Relaxed crystal structures

HoMo6S8 (R-3), relaxed in PBE:
{"group": "R-3", "cell": {"a": 9.126, "c": 11.331}, "sites": [["Ho", "3a", 0, 0, 0], ["Mo", "18f", 0.0192, 0.1777, 0.4013], ["S", "6c", 0, 0, 0.2378], ["S", "18f", 0.0024, 0.6209, 0.7494]]}

BaMo6Se2S6 (R-3), relaxed in PBE:
{"group": "R-3", "cell": {"a": 9.363, "c": 12.22}, "sites": [["Ba", "3a", 0, 0, 0], ["Mo", "18f", 0.0116, 0.171, 0.4097], ["Se", "6c", 0, 0, 0.2486], ["S", "18f", 0.9844, 0.6244, 0.7501]]}

BaMo6Se6S2 (R-3), relaxed in PBE:
{"group": "R-3", "cell": {"a": 9.762, "c": 12.057}, "sites": [["Ba", "3a", 0, 0, 0], ["Mo", "18f", 0.0112, 0.1629, 0.4072], ["S", "6c", 0, 0, 0.2544], ["Se", "18f", 0.989, 0.6291, 0.7499]]}
